Relaxed structures from a DFT study of W at the coincidence interface of Mo(110) with β-Si3N4(0001)

They can include metastable forms and reference structures, such as a clean host or a free molecule. Learned potentials proposed many of the starting structures, and made any amorphous part.

A periodic cell (Mo89N64Si48W), relaxed in r2SCAN with the first 43 atoms held:
202
Lattice="0 7.7175 0 -13.6428 0 0 -1.589 -1.1952 25.0863" pbc="T T T"
Mo -8.42 0.877 0.298
Mo -11.044 1.123 0.42
Mo -5.679 1.087 0.377
Mo -12.134 3.573 0.398
Mo -6.43 3.648 0.365
Mo -1.152 3.65 0.389
Mo -9.145 3.692 0.401
Mo -12.894 6.326 0.419
Mo -1.97 6.362 0.403
Mo -0.095 1.065 0.539
Mo -3.803 3.901 0.468
Mo -4.747 6.328 0.488
Mo -2.956 1.171 0.599
Mo -10.226 6.048 0.669
Mo -7.429 6.262 0.733
N -11.529 1.501 22.033
N -2.222 1.028 22.066
N -6.637 1.457 22.091
Si -14.833 2.458 22.116
N -9.056 4.964 22.099
N -4.761 5.199 22.065
N -13.46 5.405 22.12
Si -10.848 -0.092 22.189
Si -8.401 1.648 22.213
Si -4.013 3.615 22.18
N -2.261 3.849 22.215
Si -1.586 5.47 22.223
Si -7.99 6.339 22.232
N -9.079 0.025 22.329
N -4.514 -0.034 23.431
Si -12.052 2.371 23.426
N -13.751 2.521 23.428
Si -2.784 0.249 23.51
Si -5.623 1.343 23.496
Si -12.49 5.491 23.542
Si -5.175 6.053 23.508
N -11.491 -0.788 23.635
N -8.998 2.539 23.582
N -4.45 2.666 23.573
N -11.335 4.028 23.596
Si -9.538 4.213 23.588
N -6.906 6.341 23.62
N -2.11 6.243 23.74
Mo -10.156 2.355 2.577
Mo -7.41 2.399 2.602
Mo -0.171 4.973 2.603
Mo -11.984 7.514 2.644
Mo -6.501 -0.108 2.719
Mo -12.905 2.39 2.698
Mo -4.704 2.437 2.675
Mo -1.974 2.444 2.658
Mo -11.081 4.908 2.683
Mo -8.313 4.923 2.745
Mo -5.595 4.965 2.724
Mo -2.884 5.009 2.677
Mo -9.25 7.546 2.683
Mo -1.073 7.535 2.671
Mo -3.81 7.554 2.68
Mo -13.806 1.113 4.89
Mo -11.073 1.098 4.896
Mo -8.356 1.108 4.884
Mo -5.607 1.119 4.89
Mo -2.882 1.116 4.909
Mo -11.993 3.661 4.891
Mo -9.254 3.661 4.889
Mo -6.516 3.674 4.911
Mo -3.78 3.691 4.91
Mo -1.069 3.697 4.906
Mo -12.893 6.248 4.888
Mo -10.174 6.247 4.897
Mo -7.434 6.254 4.919
Mo -4.708 6.253 4.916
Mo -1.973 6.261 4.909
Mo -11.992 -0.179 7.12
Mo -9.251 -0.175 7.112
Mo -6.518 -0.176 7.141
Mo -3.782 -0.171 7.141
Mo -1.071 -0.17 7.135
Mo -12.899 2.4 7.126
Mo -10.164 2.389 7.106
Mo -7.422 2.403 7.117
Mo -4.693 2.405 7.124
Mo -1.98 2.406 7.138
Mo -13.807 4.966 7.147
Mo -11.082 4.958 7.12
Mo -8.352 4.966 7.116
Mo -5.595 4.976 7.142
Mo -2.882 4.986 7.156
Mo -11.081 1.125 9.322
Mo -8.334 1.116 9.322
Mo -5.626 1.05 9.317
Mo -9.25 3.67 9.333
Mo -6.533 3.694 9.297
W -10.166 6.226 9.345
Mo -7.428 6.233 9.349
Mo -12.888 6.253 9.334
Mo -2.899 1.089 9.368
Mo -13.832 1.162 9.365
Mo -11.959 3.662 9.38
Mo -3.786 3.695 9.39
Mo -1.08 3.7 9.391
Mo -4.726 6.242 9.432
Mo -2.002 6.268 9.421
Mo -9.19 -0.145 11.411
Mo -4.758 2.42 11.37
Mo -1.046 -0.177 11.545
Mo -12.019 -0.146 11.467
Mo -7.402 2.416 11.492
Mo -13.599 4.969 11.501
Mo -6.492 -0.089 11.629
Mo -10.198 2.339 11.59
Mo -12.897 2.356 11.587
Mo -8.322 4.843 11.553
Mo -10.979 5.032 11.593
Mo -5.672 5.039 11.649
Mo -2.079 2.273 11.725
Mo -2.868 5 11.664
Mo -3.798 -0.065 11.759
N -2.351 0.674 13.136
N -11.555 1.412 13.347
N -2.365 3.641 13.361
N -6.794 1.329 13.451
Si -4.111 3.513 13.499
N -9.139 4.98 13.519
N -4.664 5.183 13.498
Si -1.35 6.103 13.468
Si -10.902 -0.303 13.574
Si -8.531 1.594 13.58
Si -14.309 3.351 13.593
Si -8.017 6.331 13.573
N -9.171 -0.043 13.665
N -13.668 5.001 13.79
N -4.598 0.014 14.711
Si -2.839 0.254 14.806
Si -5.704 1.398 14.833
N -11.365 3.851 14.843
Si -12.044 2.223 14.853
Si -9.615 4.073 14.902
Si -5.25 6.095 14.858
N -13.784 2.463 14.977
N -8.917 2.475 15.014
N -4.618 2.768 14.975
Si -12.442 5.213 15.013
N -7.009 6.261 14.986
N -2.036 6.437 15
N -11.455 6.655 15.026
N -2.327 1.085 16.283
N -11.59 1.399 16.337
N -6.63 1.424 16.345
Si -1.227 2.456 16.331
N -2.276 3.879 16.283
N -4.772 5.278 16.34
Si -10.859 -0.199 16.425
N -9.1 -0.012 16.402
Si -8.386 1.605 16.417
Si -4.045 3.669 16.355
N -9.116 4.898 16.375
N -13.434 5.296 16.447
Si -1.553 5.487 16.379
Si -8.04 6.291 16.408
N -4.567 0.014 17.736
Si -2.809 0.212 17.745
Si -5.616 1.433 17.771
Si -12.113 2.267 17.762
N -13.884 2.408 17.779
N -8.865 2.471 17.849
N -4.552 2.842 17.803
N -11.391 3.878 17.797
Si -9.624 4.064 17.817
Si -5.282 6.118 17.783
N -7.047 6.279 17.842
N -2.05 6.335 17.819
Si -12.435 5.298 17.861
N -11.37 6.704 17.872
N -2.288 1.032 19.202
N -11.604 1.439 19.211
N -6.599 1.463 19.227
Si -1.229 2.445 19.219
N -2.273 3.867 19.239
N -4.794 5.263 19.224
Si -10.842 -0.152 19.293
N -9.082 0.023 19.32
Si -8.362 1.633 19.292
Si -4.033 3.671 19.252
N -9.102 4.909 19.254
N -13.434 5.345 19.287
Si -1.564 5.481 19.278
Si -8.037 6.316 19.295
Si -2.8 0.191 20.648
Si -12.102 2.321 20.624
N -13.868 2.449 20.641
N -11.359 -0.964 20.747
N -4.562 0.003 20.676
Si -5.607 1.427 20.663
N -8.862 2.483 20.729
N -4.522 2.813 20.691
N -11.383 3.932 20.715
Si -9.605 4.088 20.705
Si -12.428 5.352 20.709
Si -5.279 6.105 20.669
N -7.038 6.31 20.731
N -2.075 6.306 20.732

A periodic cell (Mo89N64Si48W), relaxed in r2SCAN with the first 43 atoms held:
202
Lattice="0 7.7175 0 -13.6428 0 0 -1.589 -1.1952 25.0863" pbc="T T T"
Mo -8.42 0.877 0.298
Mo -11.044 1.123 0.42
Mo -5.679 1.087 0.377
Mo -12.134 3.573 0.398
Mo -6.43 3.648 0.365
Mo -1.152 3.65 0.389
Mo -9.145 3.692 0.401
Mo -12.894 6.326 0.419
Mo -1.97 6.362 0.403
Mo -0.095 1.065 0.539
Mo -3.803 3.901 0.468
Mo -4.747 6.328 0.488
Mo -2.956 1.171 0.599
Mo -10.226 6.048 0.669
Mo -7.429 6.262 0.733
N -11.529 1.501 22.033
N -2.222 1.028 22.066
N -6.637 1.457 22.091
Si -14.833 2.458 22.116
N -9.056 4.964 22.099
N -4.761 5.199 22.065
N -13.46 5.405 22.12
Si -10.848 -0.092 22.189
Si -8.401 1.648 22.213
Si -4.013 3.615 22.18
N -2.261 3.849 22.215
Si -1.586 5.47 22.223
Si -7.99 6.339 22.232
N -9.079 0.025 22.329
N -4.514 -0.034 23.431
Si -12.052 2.371 23.426
N -13.751 2.521 23.428
Si -2.784 0.249 23.51
Si -5.623 1.343 23.496
Si -12.49 5.491 23.542
Si -5.175 6.053 23.508
N -11.491 -0.788 23.635
N -8.998 2.539 23.582
N -4.45 2.666 23.573
N -11.335 4.028 23.596
Si -9.538 4.213 23.588
N -6.906 6.341 23.62
N -2.11 6.243 23.74
Mo -10.156 2.355 2.577
Mo -7.411 2.399 2.602
Mo -0.171 4.973 2.603
Mo -11.985 7.514 2.644
Mo -6.502 -0.109 2.72
Mo -12.905 2.391 2.698
Mo -4.704 2.437 2.675
Mo -1.974 2.444 2.658
Mo -11.081 4.908 2.684
Mo -8.314 4.923 2.745
Mo -5.596 4.965 2.724
Mo -2.884 5.01 2.677
Mo -9.25 7.546 2.683
Mo -1.073 7.536 2.671
Mo -3.811 7.554 2.68
Mo -13.807 1.114 4.89
Mo -11.074 1.098 4.896
Mo -8.357 1.107 4.885
Mo -5.608 1.119 4.89
Mo -2.883 1.116 4.909
Mo -11.993 3.662 4.892
Mo -9.255 3.661 4.889
Mo -6.516 3.673 4.91
Mo -3.781 3.691 4.91
Mo -1.069 3.697 4.907
Mo -12.894 6.249 4.888
Mo -10.174 6.247 4.899
Mo -7.435 6.253 4.919
Mo -4.709 6.253 4.917
Mo -1.974 6.262 4.908
Mo -11.994 -0.179 7.12
Mo -9.253 -0.176 7.113
Mo -6.52 -0.176 7.142
Mo -3.784 -0.17 7.141
Mo -1.072 -0.171 7.135
Mo -12.9 2.399 7.126
Mo -10.166 2.389 7.107
Mo -7.424 2.403 7.116
Mo -4.695 2.405 7.124
Mo -1.981 2.407 7.139
Mo -13.805 4.967 7.147
Mo -11.082 4.958 7.121
Mo -8.352 4.966 7.116
Mo -5.595 4.976 7.144
Mo -2.882 4.986 7.157
Mo -11.083 1.124 9.322
Mo -8.336 1.117 9.321
Mo -5.629 1.052 9.318
Mo -9.253 3.672 9.332
Mo -6.534 3.695 9.3
Mo -10.167 6.225 9.347
Mo -7.432 6.234 9.348
Mo -12.886 6.253 9.333
Mo -2.901 1.091 9.37
Mo -13.832 1.159 9.364
Mo -11.959 3.66 9.379
W -3.785 3.696 9.389
Mo -1.076 3.699 9.391
Mo -4.73 6.246 9.432
Mo -2.003 6.267 9.422
Mo -9.198 -0.151 11.405
Mo -4.765 2.407 11.385
Mo -1.046 -0.179 11.544
Mo -12.022 -0.146 11.468
Mo -7.409 2.414 11.49
Mo -13.595 4.968 11.502
Mo -6.5 -0.094 11.626
Mo -10.2 2.34 11.589
Mo -12.898 2.357 11.587
Mo -8.324 4.841 11.554
Mo -10.978 5.03 11.591
Mo -5.671 5.04 11.645
Mo -2.083 2.27 11.723
Mo -2.873 4.996 11.663
Mo -3.803 -0.066 11.767
N -2.348 0.674 13.136
N -11.555 1.411 13.348
N -6.793 1.327 13.45
N -2.364 3.641 13.361
Si -4.109 3.514 13.502
N -9.134 4.979 13.521
N -4.661 5.184 13.497
Si -1.346 6.105 13.468
Si -10.902 -0.303 13.574
Si -8.531 1.593 13.579
Si -14.308 3.349 13.591
Si -8.014 6.332 13.572
N -9.171 -0.044 13.661
N -13.667 5 13.79
N -4.596 0.015 14.708
Si -2.836 0.254 14.806
Si -5.704 1.398 14.832
N -11.364 3.85 14.842
Si -12.043 2.223 14.853
Si -9.613 4.072 14.902
Si -5.248 6.095 14.857
N -13.784 2.463 14.977
N -8.917 2.474 15.014
N -4.618 2.769 14.977
Si -12.44 5.212 15.012
N -7.007 6.262 14.986
N -2.034 6.437 14.999
N -11.454 6.654 15.025
N -2.326 1.085 16.283
N -11.59 1.398 16.337
N -6.629 1.424 16.344
Si -1.226 2.456 16.331
N -2.276 3.879 16.283
N -4.771 5.279 16.34
Si -10.858 -0.2 16.424
N -9.099 -0.012 16.4
Si -8.386 1.604 16.417
Si -4.044 3.669 16.356
N -9.114 4.897 16.375
N -13.433 5.295 16.447
Si -1.552 5.487 16.379
Si -8.038 6.29 16.407
N -4.566 0.015 17.735
Si -2.808 0.212 17.745
Si -5.615 1.433 17.771
Si -12.112 2.267 17.762
N -13.884 2.408 17.779
N -8.864 2.47 17.848
N -4.551 2.842 17.804
N -11.39 3.877 17.797
Si -9.623 4.063 17.817
Si -5.281 6.118 17.783
N -7.046 6.279 17.842
N -2.049 6.335 17.819
Si -12.434 5.297 17.861
N -11.369 6.704 17.872
N -2.288 1.032 19.202
N -11.603 1.439 19.211
N -6.598 1.462 19.227
Si -1.228 2.445 19.219
N -2.272 3.867 19.239
N -4.794 5.264 19.224
Si -10.841 -0.152 19.293
N -9.082 0.023 19.32
Si -8.362 1.632 19.291
Si -4.033 3.671 19.252
N -9.101 4.908 19.253
N -13.434 5.345 19.287
Si -1.564 5.481 19.277
Si -8.036 6.316 19.294
Si -2.8 0.191 20.648
Si -12.102 2.321 20.624
N -13.867 2.449 20.641
N -11.359 -0.964 20.747
N -4.561 0.003 20.676
Si -5.607 1.428 20.663
N -8.862 2.483 20.728
N -4.522 2.813 20.691
N -11.382 3.932 20.715
Si -9.605 4.087 20.705
Si -12.428 5.352 20.709
Si -5.279 6.105 20.67
N -7.037 6.31 20.731
N -2.074 6.306 20.731

A periodic cell (Mo89N64Si48W), relaxed in r2SCAN with the first 43 atoms held:
202
Lattice="0 7.7175 0 -13.6428 0 0 -1.589 -1.1952 25.0863" pbc="T T T"
Mo -8.42 0.877 0.298
Mo -11.044 1.123 0.42
Mo -5.679 1.087 0.377
Mo -12.134 3.573 0.398
Mo -6.43 3.648 0.365
Mo -1.152 3.65 0.389
Mo -9.145 3.692 0.401
Mo -12.894 6.326 0.419
Mo -1.97 6.362 0.403
Mo -0.095 1.065 0.539
Mo -3.803 3.901 0.468
Mo -4.747 6.328 0.488
Mo -2.956 1.171 0.599
Mo -10.226 6.048 0.669
Mo -7.429 6.262 0.733
N -11.529 1.501 22.033
N -2.222 1.028 22.066
N -6.637 1.457 22.091
Si -14.833 2.458 22.116
N -9.056 4.964 22.099
N -4.761 5.199 22.065
N -13.46 5.405 22.12
Si -10.848 -0.092 22.189
Si -8.401 1.648 22.213
Si -4.013 3.615 22.18
N -2.261 3.849 22.215
Si -1.586 5.47 22.223
Si -7.99 6.339 22.232
N -9.079 0.025 22.329
N -4.514 -0.034 23.431
Si -12.052 2.371 23.426
N -13.751 2.521 23.428
Si -2.784 0.249 23.51
Si -5.623 1.343 23.496
Si -12.49 5.491 23.542
Si -5.175 6.053 23.508
N -11.491 -0.788 23.635
N -8.998 2.539 23.582
N -4.45 2.666 23.573
N -11.335 4.028 23.596
Si -9.538 4.213 23.588
N -6.906 6.341 23.62
N -2.11 6.243 23.74
Mo -10.156 2.355 2.577
Mo -7.411 2.399 2.602
Mo -0.171 4.973 2.603
Mo -11.984 7.515 2.643
Mo -6.501 -0.108 2.719
Mo -12.905 2.391 2.698
Mo -4.704 2.437 2.674
Mo -1.974 2.444 2.658
Mo -11.081 4.908 2.683
Mo -8.314 4.923 2.745
Mo -5.595 4.965 2.724
Mo -2.884 5.01 2.677
Mo -9.249 7.546 2.683
Mo -1.073 7.536 2.671
Mo -3.81 7.554 2.68
Mo -13.806 1.113 4.889
Mo -11.073 1.098 4.897
Mo -8.356 1.107 4.885
Mo -5.607 1.119 4.89
Mo -2.883 1.115 4.908
Mo -11.993 3.662 4.892
Mo -9.254 3.661 4.889
Mo -6.516 3.673 4.91
Mo -3.78 3.691 4.91
Mo -1.069 3.697 4.905
Mo -12.893 6.249 4.888
Mo -10.174 6.247 4.898
Mo -7.434 6.254 4.919
Mo -4.708 6.253 4.917
Mo -1.974 6.261 4.909
Mo -11.992 -0.179 7.119
Mo -9.251 -0.175 7.113
Mo -6.519 -0.176 7.142
Mo -3.783 -0.171 7.142
Mo -1.071 -0.17 7.134
Mo -12.899 2.4 7.127
Mo -10.164 2.389 7.107
Mo -7.422 2.404 7.116
Mo -4.694 2.405 7.123
Mo -1.98 2.407 7.138
Mo -13.805 4.967 7.146
Mo -11.08 4.959 7.12
Mo -8.351 4.966 7.115
Mo -5.595 4.977 7.142
Mo -2.881 4.985 7.158
Mo -11.081 1.123 9.322
Mo -8.334 1.118 9.321
Mo -5.627 1.051 9.317
Mo -9.25 3.672 9.332
Mo -6.535 3.696 9.298
Mo -10.165 6.224 9.347
Mo -7.43 6.234 9.349
Mo -12.885 6.252 9.334
Mo -2.899 1.092 9.369
Mo -13.83 1.156 9.364
Mo -11.959 3.66 9.378
Mo -3.789 3.696 9.389
W -1.078 3.7 9.394
Mo -4.728 6.244 9.433
Mo -2.001 6.268 9.421
Mo -9.195 -0.151 11.403
Mo -4.761 2.419 11.371
Mo -1.046 -0.177 11.546
Mo -12.021 -0.144 11.468
Mo -7.406 2.415 11.491
Mo -13.594 4.971 11.506
Mo -6.494 -0.09 11.626
Mo -10.198 2.341 11.589
Mo -12.897 2.358 11.587
Mo -8.322 4.842 11.553
Mo -10.976 5.029 11.591
Mo -5.672 5.039 11.647
Mo -2.072 2.279 11.718
Mo -2.87 4.999 11.665
Mo -3.801 -0.061 11.758
N -2.352 0.674 13.133
N -11.557 1.413 13.343
N -6.796 1.328 13.45
N -2.364 3.639 13.36
Si -4.111 3.512 13.497
N -9.138 4.979 13.52
N -4.659 5.184 13.495
Si -1.353 6.102 13.468
Si -10.903 -0.305 13.572
Si -8.533 1.593 13.579
Si -14.309 3.351 13.595
Si -8.016 6.331 13.571
N -9.173 -0.044 13.661
N -13.671 5.001 13.792
N -4.598 0.016 14.709
Si -2.839 0.256 14.804
Si -5.705 1.399 14.831
N -11.366 3.851 14.842
Si -12.044 2.223 14.851
Si -9.615 4.072 14.902
Si -5.248 6.096 14.856
N -13.784 2.462 14.977
N -8.919 2.474 15.014
N -4.62 2.769 14.974
Si -12.443 5.214 15.013
N -7.008 6.261 14.985
N -2.037 6.439 15
N -11.456 6.655 15.025
N -2.328 1.086 16.282
N -11.59 1.399 16.335
N -6.63 1.425 16.343
Si -1.228 2.456 16.331
N -2.277 3.88 16.282
N -4.772 5.28 16.338
Si -10.859 -0.199 16.424
N -9.099 -0.012 16.4
Si -8.387 1.605 16.417
Si -4.046 3.669 16.354
N -9.116 4.897 16.375
N -13.434 5.296 16.447
Si -1.553 5.488 16.379
Si -8.039 6.29 16.407
N -4.567 0.015 17.735
Si -2.81 0.213 17.744
Si -5.616 1.433 17.77
Si -12.113 2.267 17.761
N -13.884 2.408 17.779
N -8.865 2.47 17.848
N -4.552 2.843 17.802
N -11.391 3.878 17.796
Si -9.624 4.064 17.817
Si -5.282 6.118 17.782
N -7.047 6.279 17.841
N -2.051 6.335 17.819
Si -12.435 5.298 17.861
N -11.369 6.704 17.871
N -2.289 1.032 19.202
N -11.604 1.439 19.211
N -6.599 1.463 19.227
Si -1.229 2.446 19.219
N -2.273 3.867 19.238
N -4.795 5.264 19.224
Si -10.842 -0.152 19.293
N -9.082 0.023 19.32
Si -8.363 1.633 19.291
Si -4.033 3.671 19.251
N -9.102 4.909 19.253
N -13.434 5.345 19.287
Si -1.565 5.482 19.277
Si -8.037 6.316 19.294
Si -2.8 0.191 20.648
Si -12.102 2.321 20.624
N -13.868 2.449 20.641
N -11.359 -0.964 20.747
N -4.562 0.003 20.676
Si -5.607 1.428 20.663
N -8.862 2.483 20.728
N -4.522 2.813 20.691
N -11.383 3.932 20.715
Si -9.605 4.088 20.704
Si -12.428 5.352 20.709
Si -5.279 6.105 20.669
N -7.038 6.31 20.73
N -2.075 6.306 20.732

A periodic cell (Mo89N64Si48W), relaxed in r2SCAN with the first 43 atoms held:
202
Lattice="0 7.7175 0 -13.6428 0 0 -1.589 -1.1952 25.0863" pbc="T T T"
Mo -8.42 0.877 0.298
Mo -11.044 1.123 0.42
Mo -5.679 1.087 0.377
Mo -12.134 3.573 0.398
Mo -6.43 3.648 0.365
Mo -1.152 3.65 0.389
Mo -9.145 3.692 0.401
Mo -12.894 6.326 0.419
Mo -1.97 6.362 0.403
Mo -0.095 1.065 0.539
Mo -3.803 3.901 0.468
Mo -4.747 6.328 0.488
Mo -2.956 1.171 0.599
Mo -10.226 6.048 0.669
Mo -7.429 6.262 0.733
N -11.529 1.501 22.033
N -2.222 1.028 22.066
N -6.637 1.457 22.091
Si -14.833 2.458 22.116
N -9.056 4.964 22.099
N -4.761 5.199 22.065
N -13.46 5.405 22.12
Si -10.848 -0.092 22.189
Si -8.401 1.648 22.213
Si -4.013 3.615 22.18
N -2.261 3.849 22.215
Si -1.586 5.47 22.223
Si -7.99 6.339 22.232
N -9.079 0.025 22.329
N -4.514 -0.034 23.431
Si -12.052 2.371 23.426
N -13.751 2.521 23.428
Si -2.784 0.249 23.51
Si -5.623 1.343 23.496
Si -12.49 5.491 23.542
Si -5.175 6.053 23.508
N -11.491 -0.788 23.635
N -8.998 2.539 23.582
N -4.45 2.666 23.573
N -11.335 4.028 23.596
Si -9.538 4.213 23.588
N -6.906 6.341 23.62
N -2.11 6.243 23.74
Mo -10.156 2.355 2.577
Mo -7.411 2.399 2.602
Mo -0.171 4.973 2.603
Mo -11.985 7.514 2.644
Mo -6.502 -0.108 2.719
Mo -12.905 2.391 2.698
Mo -4.704 2.437 2.675
Mo -1.974 2.444 2.658
Mo -11.081 4.908 2.684
Mo -8.314 4.923 2.745
Mo -5.596 4.965 2.724
Mo -2.885 5.009 2.677
Mo -9.25 7.546 2.683
Mo -1.073 7.535 2.671
Mo -3.811 7.554 2.68
Mo -13.807 1.113 4.888
Mo -11.073 1.098 4.896
Mo -8.357 1.107 4.885
Mo -5.608 1.119 4.89
Mo -2.883 1.116 4.909
Mo -11.992 3.663 4.891
Mo -9.255 3.661 4.889
Mo -6.516 3.674 4.91
Mo -3.78 3.691 4.911
Mo -1.069 3.697 4.906
Mo -12.893 6.249 4.888
Mo -10.175 6.248 4.899
Mo -7.435 6.254 4.919
Mo -4.709 6.253 4.916
Mo -1.974 6.261 4.908
Mo -11.993 -0.178 7.12
Mo -9.252 -0.175 7.114
Mo -6.519 -0.176 7.142
Mo -3.784 -0.172 7.141
Mo -1.072 -0.17 7.134
Mo -12.898 2.401 7.124
Mo -10.164 2.39 7.106
Mo -7.422 2.404 7.116
Mo -4.694 2.406 7.125
Mo -1.98 2.406 7.139
Mo -13.806 4.966 7.147
Mo -11.081 4.959 7.121
Mo -8.352 4.967 7.115
Mo -5.595 4.976 7.143
Mo -2.882 4.987 7.156
Mo -11.08 1.125 9.322
Mo -8.333 1.118 9.321
Mo -5.629 1.051 9.317
Mo -9.25 3.673 9.332
Mo -6.535 3.696 9.298
Mo -10.165 6.224 9.348
Mo -7.43 6.234 9.349
Mo -12.885 6.254 9.332
Mo -2.902 1.092 9.368
W -13.829 1.159 9.364
Mo -11.959 3.66 9.381
Mo -3.787 3.697 9.389
Mo -1.081 3.703 9.391
Mo -4.728 6.243 9.433
Mo -2.001 6.271 9.422
Mo -9.195 -0.149 11.404
Mo -4.759 2.419 11.369
Mo -1.046 -0.18 11.548
Mo -12.025 -0.146 11.471
Mo -7.405 2.415 11.491
Mo -13.596 4.969 11.503
Mo -6.495 -0.09 11.627
Mo -10.197 2.339 11.59
Mo -12.897 2.357 11.587
Mo -8.323 4.842 11.555
Mo -10.977 5.03 11.592
Mo -5.672 5.041 11.647
Mo -2.07 2.274 11.721
Mo -2.872 5 11.665
Mo -3.801 -0.062 11.761
N -2.35 0.674 13.136
N -11.555 1.412 13.347
N -2.368 3.638 13.36
N -6.795 1.327 13.451
Si -4.114 3.512 13.498
N -9.139 4.979 13.52
N -4.664 5.182 13.498
Si -1.357 6.096 13.469
Si -10.903 -0.303 13.574
Si -8.533 1.592 13.579
Si -14.312 3.349 13.595
Si -8.017 6.33 13.573
N -9.173 -0.045 13.661
N -13.671 4.998 13.791
N -4.598 0.014 14.71
Si -2.839 0.254 14.805
Si -5.706 1.397 14.832
N -11.366 3.85 14.842
Si -12.044 2.223 14.853
Si -9.616 4.072 14.902
Si -5.25 6.094 14.857
N -13.785 2.461 14.977
N -8.919 2.474 15.014
N -4.621 2.768 14.975
Si -12.443 5.212 15.013
N -7.009 6.261 14.986
N -2.038 6.436 15.001
N -11.456 6.654 15.025
N -2.328 1.084 16.283
N -11.591 1.398 16.336
N -6.631 1.423 16.344
Si -1.228 2.455 16.332
N -2.277 3.878 16.283
N -4.773 5.278 16.34
Si -10.86 -0.2 16.424
N -9.1 -0.013 16.4
Si -8.387 1.604 16.417
Si -4.046 3.668 16.354
N -9.117 4.897 16.375
N -13.435 5.295 16.447
Si -1.554 5.486 16.38
Si -8.04 6.29 16.407
N -4.568 0.014 17.735
Si -2.81 0.211 17.745
Si -5.617 1.432 17.771
Si -12.113 2.266 17.762
N -13.885 2.407 17.779
N -8.866 2.47 17.848
N -4.553 2.842 17.803
N -11.391 3.877 17.797
Si -9.625 4.063 17.817
Si -5.282 6.118 17.783
N -7.048 6.279 17.842
N -2.051 6.334 17.82
Si -12.436 5.297 17.862
N -11.37 6.704 17.872
N -2.289 1.031 19.202
N -11.604 1.439 19.211
N -6.599 1.462 19.227
Si -1.229 2.445 19.219
N -2.273 3.867 19.239
N -4.795 5.263 19.224
Si -10.842 -0.152 19.293
N -9.083 0.023 19.32
Si -8.363 1.632 19.291
Si -4.033 3.671 19.251
N -9.102 4.908 19.253
N -13.435 5.344 19.287
Si -1.565 5.481 19.278
Si -8.037 6.316 19.294
Si -2.801 0.191 20.648
Si -12.102 2.321 20.624
N -13.868 2.448 20.641
N -11.359 -0.964 20.747
N -4.562 0.003 20.676
Si -5.607 1.427 20.663
N -8.862 2.483 20.728
N -4.522 2.813 20.691
N -11.383 3.931 20.715
Si -9.605 4.087 20.705
Si -12.428 5.352 20.709
Si -5.28 6.104 20.669
N -7.038 6.31 20.73
N -2.075 6.305 20.732
